Computed properties of CsRbPtBi2 (Cmcm)

This crystal was derived from Cs2PtBi2 (Cmcm; itself a constructed crystal) by replacing 50% of the Cs by Rb in an ordered pattern.

The geometry is from HSE06 (VASP, 450 eV cutoff) under symmetry constraints. Single-point runs followed with G0W0@r2SCAN (VASP). Values from r2SCAN (VASP) follow a separate relaxation.

Computing times, on virtual CPUs of a shared Intel Xeon server
Method | k-points | One run
HSE06 (VASP) | 2×2×2 | 6.6 min on 16 CPUs
r2SCAN (VASP) | 4×4×4 | 4.2 min on 4 CPUs
r2SCAN+rVV10 (VASP) | 4×4×4 | 7.8 min on 4 CPUs
SCAN+rVV10 (VASP) | 4×4×4 | 9.1 min on 2 CPUs
PBE0 (VASP) | 2×2×2 | 2.3 min on 12 CPUs
G0W0@r2SCAN (VASP) | 2×2×2 | 17 min on 16 CPUs
evGW0@PBEsol (VASP) | 2×2×2 | 18 min on 16 CPUs
One run is the wall time to compute the 10-atom cell from scratch, at fixed geometry with those k-points, plus any analysis of its bands, orbitals and charges, which differs between methods. Semilocal runs correct the energies, forces and stresses of HSE06 (VASP) for a coarse k-mesh, and a single run's time leaves them out.

The G0W0@r2SCAN gap is rough, as its basis and k-mesh aren't fully converged. Spin-orbit coupling is left out of the properties listed below, though the crystal holds Bi and Pt. The HSE06 k-mesh is coarse, which can put its gap about 0.1 eV off.

The crystal is orthorhombic (Cmcm). Its primitive cell in POSCAR format:
CsRbPtBi2
1.0
3.8754 -7.3584 0
3.8754 7.3584 0
0 0 7.0541
Rb Cs Pt Bi
2 2 2 4
Direct
0.808 0.192 0.25
0.192 0.808 0.75
0.39 0.61 0.25
0.61 0.39 0.75
0 0 0
0 0 0.5
0.2924 0.0892 0.25
0.7076 0.9108 0.75
0.0892 0.2924 0.75
0.9108 0.7076 0.25

At 0 K, the machine-learned potential PET-OMat-S finds a vibration that is very soft or unstable.

Method | Band gap (eV) | Formation energy (eV/atom) | Volume per atom (Å³) | Harmonic-mean electron mass (m_e)
HSE06 | 0.95 | −0.477 | 40.23 | n/a
G0W0@r2SCAN | 0.84 | n/a | n/a | n/a
r2SCAN | 0.64 | −0.482 | 39.63 | 0.251

The self-consistent evGW0@PBEsol in the program VASP gives a band gap of 0.74 eV. PBE0 typically makes a semiconductor's gap 0.5 eV too wide. The hybrid PBE0 in the program VASP disagrees on the band gap, giving 1.60 eV. PBEsol in the program VASP disagrees on the band gap, giving 0.31 eV.